Relaxed structures: Si0.28125Ge0.71875/Si0.53125Ge0.46875 on Si(110)

Each layer is strained to the substrate's lattice, and an alloy is one quasirandom cell.

A superlattice of the two layers (Ge76Si52), relaxed in r2SCAN:
128
Lattice="7.682 0 0 0 10.864 0 0 0 31.7634" pbc="T T T"
Ge 3.862 0.011 0.996
Si 7.661 0.041 1.022
Ge 1.912 4.009 1.004
Si 5.77 4.039 0.975
Ge 3.864 5.411 0.985
Ge 7.658 5.443 1.023
Ge 1.884 9.519 1.001
Si 5.794 9.527 1.011
Si 0.011 1.335 2.981
Ge 3.828 1.331 3.025
Si 1.896 2.682 2.986
Ge 5.787 2.721 2.958
Ge 3.856 6.783 2.979
Si 7.666 6.79 2.988
Ge 1.893 8.154 2.994
Ge 5.789 8.211 3
Ge 7.654 0.052 5.003
Ge 1.902 4.023 4.955
Ge 5.779 4.044 4.987
Ge 3.84 5.434 4.988
Ge -0.001 5.475 4.96
Ge 1.932 9.516 4.998
Si 5.752 9.52 4.995
Si 3.868 10.86 4.994
Ge 3.853 1.317 6.976
Si 7.671 1.318 7.03
Ge 1.889 2.696 6.993
Ge 5.794 2.731 7.026
Ge 3.85 6.775 7.008
Ge 7.672 6.773 6.999
Ge 1.916 8.172 7.007
Ge 5.766 8.222 6.998
Si 7.659 0.041 9.001
Ge 1.913 4.02 9.029
Si 5.769 4.047 9.008
Ge 3.865 5.414 9.012
Ge 7.657 5.446 9.034
Ge 1.882 9.515 9.01
Si 5.796 9.523 8.999
Ge 3.863 10.859 9.007
Si 0.011 1.329 10.97
Ge 3.828 1.33 11.027
Si 1.894 2.676 10.994
Ge 5.789 2.72 10.98
Ge 3.856 6.788 11.005
Si 7.666 6.788 11
Ge 1.889 8.153 11.007
Ge 5.793 8.21 10.99
Ge 7.656 0.052 12.998
Ge 1.903 4.021 12.957
Ge 5.778 4.044 13.009
Ge 3.836 5.431 13.01
Ge 0.004 5.475 12.972
Ge 1.933 9.508 13.016
Si 5.751 9.518 12.982
Si 3.865 10.854 12.995
Ge 3.846 1.306 14.979
Si 7.679 1.342 15.008
Ge 1.903 2.711 14.997
Ge 5.781 2.728 15.046
Ge 7.681 6.775 15.013
Ge 1.929 8.183 15.045
Ge 5.753 8.188 14.96
Ge 3.843 6.739 15.053
Ge 0.028 0.036 17.002
Ge 3.813 0.019 17.035
Ge 1.946 4.043 17.035
Si 5.737 4.042 17.037
Si 3.87 5.42 17.042
Ge 7.651 5.425 17.033
Si 1.918 9.497 17.011
Ge 5.764 9.49 17.003
Ge 1.923 8.125 18.946
Si -0.001 1.379 18.979
Si 3.841 1.378 18.993
Si 1.922 2.705 19.015
Si 5.759 2.705 18.96
Si 3.841 6.738 18.98
Si 0.002 6.755 19.002
Ge 5.761 8.122 19.006
Si 3.869 0.034 20.904
Si 7.655 0.034 20.899
Si 1.922 4.062 20.931
Ge 5.761 4.064 20.928
Si 0.029 5.416 20.911
Si 3.814 5.418 20.911
Ge 1.924 9.548 20.914
Si 5.758 9.547 20.915
Ge 3.842 1.374 22.875
Ge 7.681 1.38 22.877
Si 1.924 2.754 22.875
Si 5.758 2.755 22.924
Ge 3.841 6.734 22.899
Ge 0.001 6.756 22.875
Ge 1.926 8.184 22.918
Ge 5.757 8.184 22.863
Ge 0.03 0.035 24.909
Ge 3.812 0.032 24.906
Ge 1.946 4.033 24.892
Si 5.737 4.034 24.886
Si 3.869 5.419 24.897
Ge 7.652 5.422 24.905
Si 1.92 9.499 24.884
Ge 5.763 9.493 24.896
Si 5.756 2.707 26.821
Si 3.84 6.732 26.838
Ge 1.926 8.126 26.816
Si -0.001 1.388 26.873
Si 3.841 1.378 26.872
Si 1.925 2.711 26.889
Si 0.002 6.757 26.873
Ge 5.757 8.122 26.898
Si 3.871 0.04 28.785
Si 7.652 0.035 28.786
Si 1.921 4.064 28.811
Ge 5.762 4.064 28.788
Si 0.024 5.417 28.78
Si 3.818 5.422 28.774
Si 5.759 9.549 28.808
Ge 1.923 9.555 28.78
Ge 3.849 6.771 30.739
Ge 7.674 6.756 30.743
Ge 3.849 1.385 30.755
Ge 7.674 1.354 30.781
Si 1.911 2.74 30.752
Si 5.771 2.757 30.785
Ge 1.913 8.174 30.764
Ge 5.77 8.218 30.782
